Relaxed structures from a DFT study of an uncharged 180° domain wall in an NbOI2-type monolayer of NbOI2; at +4% strain along the metal-oxygen chain axis with the other axis held

They can include metastable forms, forms that only their symmetry keeps from distorting, and reference structures, such as a clean host or a free molecule. Many lattices were held, and may come from another functional.

A free-standing sheet (4 I, 2 Nb and 2 O atoms), relaxed in r2SCAN+rVV10:
8
Lattice="4.0496 0 0 0 7.5112 0 0 0 19" pbc="T T F"
I 0.052 0 7.209
I 0.052 3.756 7.623
Nb 0.052 1.562 9.5
O 2.076 1.582 9.5
Nb 0.052 5.949 9.5
O 2.076 5.929 9.5
I 0.052 3.756 11.377
I 0.052 0 11.791

A free-standing sheet (4 I, 2 Nb and 2 O atoms), relaxed in r2SCAN+rVV10:
8
Lattice="4.0496 0 0 0 7.5112 0 0 0 19" pbc="T T F"
I 4.047 0 7.248
I 4.01 3.756 7.667
Nb 0.245 1.563 9.533
O 2.027 1.587 9.533
Nb 0.245 5.949 9.533
O 2.027 5.924 9.533
I 4.01 3.756 11.399
I 4.047 0 11.817

A free-standing sheet (8 I, 4 Nb and 4 O atoms), relaxed in r2SCAN+rVV10:
16
Lattice="4.0496 0 0 0 15.0224 0 0 0 19" pbc="T T F"
I 0.052 0 7.205
I 0.052 7.511 7.205
I 4.003 3.756 7.641
I 0.149 11.267 7.641
Nb 0.237 1.557 9.5
O 2.022 1.565 9.5
O 2.022 5.946 9.5
Nb 0.237 5.954 9.5
O 2.131 9.077 9.5
Nb 3.916 9.068 9.5
O 2.131 13.457 9.5
Nb 3.916 13.465 9.5
I 4.003 3.756 11.359
I 0.149 11.267 11.359
I 0.052 0 11.795
I 0.052 7.511 11.795

A free-standing sheet (8 I, 4 Nb and 4 O atoms), relaxed in r2SCAN+rVV10:
16
Lattice="4.0496 0 0 0 15.0224 0 0 0 19" pbc="T T F"
I 4.048 0 7.215
I 4.048 7.511 7.215
I 4.01 3.756 7.634
I 4.01 11.267 7.634
Nb 0.245 1.562 9.5
O 2.027 1.587 9.5
Nb 0.245 5.949 9.5
O 2.027 5.924 9.5
Nb 0.245 9.073 9.5
O 2.027 9.098 9.5
O 2.027 13.435 9.5
Nb 0.245 13.46 9.5
I 4.01 3.756 11.366
I 4.01 11.267 11.366
I 4.048 0 11.785
I 4.048 7.511 11.785

A free-standing sheet (8 I, 4 Nb and 4 O atoms), relaxed in r2SCAN+rVV10:
16
Lattice="4.0496 0 0 0 15.0224 0 0 0 19" pbc="T T F"
I 0.021 0 7.215
I 0.082 7.511 7.215
I 0.052 3.756 7.632
I 0.052 11.267 7.632
O 2.046 1.588 9.5
Nb 3.829 1.563 9.5
Nb 0.324 5.949 9.5
O 2.107 5.924 9.5
Nb 0.324 9.074 9.5
O 2.107 9.099 9.5
O 2.046 13.435 9.5
Nb 3.829 13.46 9.5
I 0.052 3.756 11.368
I 0.052 11.267 11.368
I 0.021 0 11.785
I 0.082 7.511 11.785

A free-standing sheet (16 I, 8 Nb and 8 O atoms), relaxed in r2SCAN+rVV10:
32
Lattice="4.0496 0 0 0 30.0447 0 0 0 19" pbc="T T F"
I 0.052 0 7.205
I 4.037 7.511 7.215
I 0.052 15.022 7.205
I 0.116 22.534 7.215
I 4.001 3.753 7.638
I 4.001 11.27 7.638
I 0.152 18.775 7.638
I 0.152 26.292 7.638
Nb 0.236 1.557 9.5
O 2.021 1.565 9.5
Nb 0.234 5.949 9.5
O 2.017 5.924 9.5
Nb 0.234 9.074 9.5
O 2.017 9.099 9.5
Nb 0.236 13.465 9.5
O 2.021 13.457 9.5
O 2.131 16.588 9.5
Nb 3.916 16.579 9.5
O 2.136 20.946 9.5
Nb 3.918 20.971 9.5
O 2.136 24.121 9.5
Nb 3.918 24.096 9.5
O 2.131 28.479 9.5
Nb 3.916 28.488 9.5
I 4.001 3.753 11.362
I 4.001 11.27 11.362
I 0.152 18.775 11.362
I 0.152 26.292 11.362
I 0.052 0 11.795
I 4.037 7.511 11.785
I 0.052 15.022 11.795
I 0.116 22.534 11.785

A free-standing sheet (16 I, 8 Nb and 8 O atoms), relaxed in r2SCAN+rVV10:
32
Lattice="4.0496 0 0 0 30.0447 0 0 0 19" pbc="T T F"
I 4.048 0 7.215
I 4.048 7.511 7.215
I 4.048 15.022 7.215
I 4.048 22.534 7.215
I 4.01 3.756 7.634
I 4.01 11.267 7.634
I 4.01 18.778 7.634
I 4.01 26.289 7.634
Nb 0.245 1.562 9.5
O 2.027 1.587 9.5
Nb 0.245 5.949 9.5
O 2.027 5.924 9.5
Nb 0.245 9.073 9.5
O 2.027 9.098 9.5
O 2.027 13.435 9.5
Nb 0.245 13.46 9.5
Nb 0.245 16.585 9.5
O 2.027 16.61 9.5
O 2.027 20.946 9.5
Nb 0.245 20.971 9.5
Nb 0.245 24.096 9.5
O 2.027 24.121 9.5
Nb 0.245 28.482 9.5
O 2.027 28.458 9.5
I 4.01 3.756 11.366
I 4.01 11.267 11.366
I 4.01 18.778 11.366
I 4.01 26.289 11.366
I 4.048 0 11.785
I 4.048 7.511 11.785
I 4.048 15.022 11.785
I 4.048 22.534 11.785

A free-standing sheet (16 I, 8 Nb and 8 O atoms), relaxed in r2SCAN+rVV10:
32
Lattice="4.0496 0 0 0 30.0447 0 0 0 19" pbc="T T F"
I 0.022 0 7.215
I 0.081 7.512 7.215
I 0.081 15.022 7.215
I 0.022 22.534 7.215
I 0.052 3.756 7.632
I 0.042 11.267 7.634
I 0.052 18.778 7.632
I 0.061 26.289 7.634
O 2.046 1.588 9.5
Nb 3.829 1.563 9.5
Nb 0.323 5.949 9.5
O 2.107 5.924 9.5
Nb 0.327 9.073 9.5
O 2.11 9.098 9.5
O 2.11 13.435 9.5
Nb 0.327 13.46 9.5
Nb 0.323 16.585 9.5
O 2.107 16.61 9.5
O 2.046 20.946 9.5
Nb 3.829 20.971 9.5
O 2.043 24.121 9.5
Nb 3.825 24.096 9.5
O 2.043 28.458 9.5
Nb 3.825 28.482 9.5
I 0.052 3.756 11.368
I 0.042 11.267 11.366
I 0.052 18.778 11.368
I 0.061 26.289 11.366
I 0.022 0 11.785
I 0.081 7.512 11.785
I 0.081 15.022 11.785
I 0.022 22.534 11.785

A free-standing sheet (4 I, 2 Nb and 2 O atoms), relaxed in PBEsol:
8
Lattice="4.0142 0 0 0 7.4664 0 0 0 19" pbc="T T F"
I 0.051 0 7.23
I 0.051 3.733 7.644
Nb 0.051 1.558 9.5
O 2.058 1.581 9.5
Nb 0.051 5.908 9.5
O 2.058 5.885 9.5
I 0.051 3.733 11.356
I 0.051 0 11.77

A free-standing sheet (4 I, 2 Nb and 2 O atoms), relaxed in PBEsol:
8
Lattice="4.0142 0 0 0 7.4664 0 0 0 19" pbc="T T F"
I 0.001 0 7.269
I 3.977 3.733 7.688
Nb 0.226 1.559 9.533
O 2.022 1.585 9.533
Nb 0.227 5.907 9.533
O 2.022 5.881 9.533
I 3.977 3.733 11.378
I 0 0 11.796

A free-standing sheet (8 I, 4 Nb and 4 O atoms), relaxed in PBEsol:
16
Lattice="4.0142 0 0 0 14.9329 0 0 0 19" pbc="T T F"
I 0.051 0 7.228
I 0.051 7.466 7.228
I 3.979 3.733 7.661
I 0.137 11.2 7.661
Nb 0.224 1.554 9.5
O 2.023 1.566 9.5
Nb 0.224 5.912 9.5
O 2.023 5.9 9.5
O 2.094 9.033 9.5
Nb 3.892 9.021 9.5
O 2.094 13.367 9.5
Nb 3.892 13.379 9.5
I 3.979 3.733 11.339
I 0.137 11.2 11.339
I 0.051 0 11.772
I 0.051 7.466 11.772

A free-standing sheet (8 I, 4 Nb and 4 O atoms), relaxed in PBEsol:
16
Lattice="4.0142 0 0 0 14.9329 0 0 0 19" pbc="T T F"
I 0 0 7.237
I 0 7.466 7.237
I 3.976 3.733 7.655
I 3.976 11.2 7.655
Nb 0.226 1.559 9.5
O 2.022 1.585 9.5
Nb 0.226 5.907 9.5
O 2.022 5.881 9.5
Nb 0.226 9.026 9.5
O 2.022 9.052 9.5
O 2.022 13.347 9.5
Nb 0.226 13.374 9.5
I 3.976 3.733 11.345
I 3.976 11.2 11.345
I 0 0 11.763
I 0 7.466 11.763

A free-standing sheet (8 I, 4 Nb and 4 O atoms), relaxed in PBEsol:
16
Lattice="4.0142 0 0 0 14.9329 0 0 0 19" pbc="T T F"
I 0.023 0 7.236
I 0.079 7.466 7.236
I 0.051 3.733 7.654
I 0.051 11.2 7.654
O 2.019 1.585 9.5
Nb 3.816 1.559 9.5
Nb 0.3 5.908 9.5
O 2.097 5.882 9.5
Nb 0.3 9.025 9.5
O 2.097 9.051 9.5
O 2.019 13.348 9.5
Nb 3.816 13.374 9.5
I 0.051 3.733 11.346
I 0.051 11.2 11.346
I 0.023 0 11.764
I 0.079 7.466 11.764

A free-standing sheet (16 I, 8 Nb and 8 O atoms), relaxed in PBEsol:
32
Lattice="4.0142 0 0 0 29.8658 0 0 0 19" pbc="T T F"
I 0.051 0 7.228
I 4.013 7.466 7.237
I 0.051 14.933 7.228
I 0.103 22.399 7.237
I 3.977 3.731 7.658
I 3.977 11.202 7.658
I 0.139 18.663 7.658
I 0.139 26.135 7.658
Nb 0.224 1.554 9.5
O 2.023 1.566 9.5
Nb 0.224 5.907 9.5
O 2.02 5.881 9.5
Nb 0.224 9.026 9.5
O 2.02 9.052 9.5
Nb 0.224 13.379 9.5
O 2.023 13.367 9.5
O 2.094 16.499 9.5
Nb 3.892 16.487 9.5
O 2.096 20.814 9.5
Nb 3.892 20.84 9.5
O 2.096 23.985 9.5
Nb 3.892 23.959 9.5
O 2.094 28.3 9.5
Nb 3.892 28.312 9.5
I 3.977 3.731 11.342
I 3.977 11.202 11.342
I 0.139 18.663 11.342
I 0.139 26.135 11.342
I 0.051 0 11.772
I 4.013 7.466 11.763
I 0.051 14.933 11.772
I 0.103 22.399 11.763

A free-standing sheet (16 I, 8 Nb and 8 O atoms), relaxed in PBEsol:
32
Lattice="4.0142 0 0 0 29.8658 0 0 0 19" pbc="T T F"
I 0 0 7.237
I 0 7.466 7.237
I 0 14.933 7.237
I 0 22.399 7.237
I 3.976 3.733 7.655
I 3.976 11.2 7.655
I 3.976 18.666 7.655
I 3.976 26.133 7.655
Nb 0.226 1.559 9.5
O 2.022 1.585 9.5
Nb 0.226 5.907 9.5
O 2.022 5.881 9.5
Nb 0.226 9.026 9.5
O 2.022 9.052 9.5
O 2.022 13.347 9.5
Nb 0.226 13.374 9.5
Nb 0.226 16.492 9.5
O 2.022 16.518 9.5
Nb 0.226 20.84 9.5
O 2.022 20.814 9.5
Nb 0.226 23.959 9.5
O 2.022 23.985 9.5
Nb 0.226 28.307 9.5
O 2.022 28.28 9.5
I 3.976 3.733 11.345
I 3.976 11.2 11.345
I 3.976 18.666 11.345
I 3.976 26.133 11.345
I 0 0 11.763
I 0 7.466 11.763
I 0 14.933 11.763
I 0 22.399 11.763

A free-standing sheet (16 I, 8 Nb and 8 O atoms), relaxed in PBEsol:
32
Lattice="4.0142 0 0 0 29.8658 0 0 0 19" pbc="T T F"
I 0.025 -0.001 7.236
I 0.077 7.467 7.236
I 0.077 14.932 7.236
I 0.025 22.4 7.236
I 0.051 3.733 7.654
I 0.038 11.2 7.655
I 0.051 18.666 7.654
I 0.064 26.133 7.655
O 2.02 1.585 9.5
Nb 3.817 1.559 9.5
Nb 0.299 5.907 9.5
O 2.096 5.882 9.5
Nb 0.302 9.026 9.5
O 2.098 9.052 9.5
O 2.098 13.348 9.5
Nb 0.302 13.374 9.5
Nb 0.299 16.492 9.5
O 2.096 16.517 9.5
O 2.02 20.815 9.5
Nb 3.817 20.84 9.5
O 2.019 23.985 9.5
Nb 3.815 23.959 9.5
O 2.019 28.28 9.5
Nb 3.815 28.307 9.5
I 0.051 3.733 11.346
I 0.038 11.2 11.345
I 0.051 18.666 11.346
I 0.064 26.133 11.345
I 0.025 -0.001 11.764
I 0.077 7.467 11.764
I 0.077 14.932 11.764
I 0.025 22.4 11.764

A free-standing sheet (4 I, 2 Nb and 2 O atoms), relaxed in LDA:
8
Lattice="3.9871 0 0 0 7.4022 0 0 0 19" pbc="T T F"
I 0.051 0 7.24
I 0.051 3.701 7.653
Nb 0.051 1.545 9.5
O 2.044 1.568 9.5
O 2.044 5.835 9.5
Nb 0.051 5.857 9.5
I 0.051 3.701 11.347
I 0.051 0 11.76

A free-standing sheet (4 I, 2 Nb and 2 O atoms), relaxed in LDA:
8
Lattice="3.9871 0 0 0 7.4022 0 0 0 19" pbc="T T F"
I 0.001 0 7.28
I 3.95 3.701 7.697
Nb 0.214 1.547 9.533
O 2.019 1.571 9.533
O 2.019 5.831 9.533
Nb 0.214 5.856 9.533
I 3.95 3.701 11.369
I 0.001 0 11.785

A free-standing sheet (8 I, 4 Nb and 4 O atoms), relaxed in LDA:
16
Lattice="3.9871 0 0 0 14.8044 0 0 0 19" pbc="T T F"
I 0.051 0 7.24
I 0.051 7.402 7.24
I 3.957 3.701 7.669
I 0.131 11.103 7.669
Nb 0.215 1.542 9.5
O 2.024 1.554 9.5
O 2.024 5.849 9.5
Nb 0.215 5.861 9.5
Nb 3.873 8.944 9.5
O 2.065 8.956 9.5
O 2.065 13.251 9.5
Nb 3.873 13.263 9.5
I 3.957 3.701 11.331
I 0.131 11.103 11.331
I 0.051 0 11.76
I 0.051 7.402 11.76

A free-standing sheet (8 I, 4 Nb and 4 O atoms), relaxed in LDA:
16
Lattice="3.9871 0 0 0 14.8044 0 0 0 19" pbc="T T F"
I 0.001 0 7.247
I 0.001 7.402 7.247
I 3.95 3.701 7.664
I 3.95 11.103 7.664
Nb 0.213 1.547 9.5
O 2.019 1.571 9.5
O 2.019 5.831 9.5
Nb 0.213 5.856 9.5
Nb 0.213 8.949 9.5
O 2.019 8.973 9.5
O 2.019 13.233 9.5
Nb 0.213 13.258 9.5
I 3.95 3.701 11.336
I 3.95 11.103 11.336
I 0.001 0 11.753
I 0.001 7.402 11.753

A free-standing sheet (8 I, 4 Nb and 4 O atoms), relaxed in LDA:
16
Lattice="3.9871 0 0 0 14.8044 0 0 0 19" pbc="T T F"
I 0.022 0 7.247
I 0.08 7.402 7.247
I 0.051 3.701 7.663
I 0.051 11.103 7.663
Nb 3.802 1.546 9.5
O 1.994 1.57 9.5
O 2.094 5.832 9.5
Nb 0.287 5.856 9.5
Nb 0.287 8.948 9.5
O 2.094 8.972 9.5
O 1.994 13.234 9.5
Nb 3.802 13.258 9.5
I 0.051 3.701 11.337
I 0.051 11.103 11.337
I 0.022 0 11.753
I 0.08 7.402 11.753

A free-standing sheet (16 I, 8 Nb and 8 O atoms), relaxed in LDA:
32
Lattice="3.9871 0 0 0 29.6089 0 0 0 19" pbc="T T F"
I 0.051 0 7.24
I 0.002 7.402 7.247
I 0.051 14.804 7.24
I 0.099 22.207 7.247
I 3.955 3.699 7.667
I 3.955 11.106 7.667
I 0.134 18.503 7.667
I 0.134 25.91 7.667
Nb 0.215 1.541 9.5
O 2.024 1.553 9.5
O 2.021 5.831 9.5
Nb 0.215 5.855 9.5
Nb 0.215 8.949 9.5
O 2.021 8.973 9.5
Nb 0.215 13.263 9.5
O 2.024 13.251 9.5
Nb 3.873 16.346 9.5
O 2.065 16.358 9.5
O 2.068 20.635 9.5
Nb 3.874 20.66 9.5
O 2.068 23.778 9.5
Nb 3.874 23.753 9.5
O 2.065 28.055 9.5
Nb 3.873 28.067 9.5
I 3.955 3.699 11.333
I 3.955 11.106 11.333
I 0.134 18.503 11.333
I 0.134 25.91 11.333
I 0.051 0 11.76
I 0.002 7.402 11.753
I 0.051 14.804 11.76
I 0.099 22.207 11.753

A free-standing sheet (16 I, 8 Nb and 8 O atoms), relaxed in LDA:
32
Lattice="3.9871 0 0 0 29.6089 0 0 0 19" pbc="T T F"
I 0.001 0 7.247
I 0.001 7.402 7.247
I 0.001 14.804 7.247
I 0.001 22.207 7.247
I 3.95 3.701 7.664
I 3.95 11.103 7.664
I 3.95 18.506 7.664
I 3.95 25.908 7.664
Nb 0.213 1.547 9.5
O 2.019 1.571 9.5
O 2.019 5.831 9.5
Nb 0.213 5.856 9.5
Nb 0.213 8.949 9.5
O 2.019 8.973 9.5
O 2.019 13.233 9.5
Nb 0.213 13.258 9.5
Nb 0.213 16.351 9.5
O 2.019 16.376 9.5
O 2.019 20.636 9.5
Nb 0.213 20.66 9.5
Nb 0.213 23.753 9.5
O 2.019 23.778 9.5
O 2.019 28.038 9.5
Nb 0.213 28.062 9.5
I 3.95 3.701 11.336
I 3.95 11.103 11.336
I 3.95 18.506 11.336
I 3.95 25.908 11.336
I 0.001 0 11.753
I 0.001 7.402 11.753
I 0.001 14.804 11.753
I 0.001 22.207 11.753

A free-standing sheet (16 I, 8 Nb and 8 O atoms), relaxed in LDA:
32
Lattice="3.9871 0 0 0 29.6089 0 0 0 19" pbc="T T F"
I 0.024 0 7.247
I 0.077 7.403 7.247
I 0.077 14.804 7.247
I 0.024 22.207 7.247
I 0.051 3.701 7.663
I 0.039 11.103 7.664
I 0.051 18.506 7.663
I 0.063 25.908 7.664
Nb 3.802 1.546 9.5
O 1.995 1.57 9.5
O 2.093 5.832 9.5
Nb 0.286 5.856 9.5
Nb 0.289 8.949 9.5
O 2.095 8.973 9.5
O 2.095 13.234 9.5
Nb 0.289 13.258 9.5
Nb 0.286 16.351 9.5
O 2.093 16.375 9.5
O 1.995 20.636 9.5
Nb 3.802 20.66 9.5
O 1.994 23.778 9.5
Nb 3.8 23.753 9.5
O 1.994 28.038 9.5
Nb 3.8 28.062 9.5
I 0.051 3.701 11.337
I 0.039 11.103 11.336
I 0.051 18.506 11.337
I 0.063 25.908 11.336
I 0.024 0 11.753
I 0.077 7.403 11.753
I 0.077 14.804 11.753
I 0.024 22.207 11.753
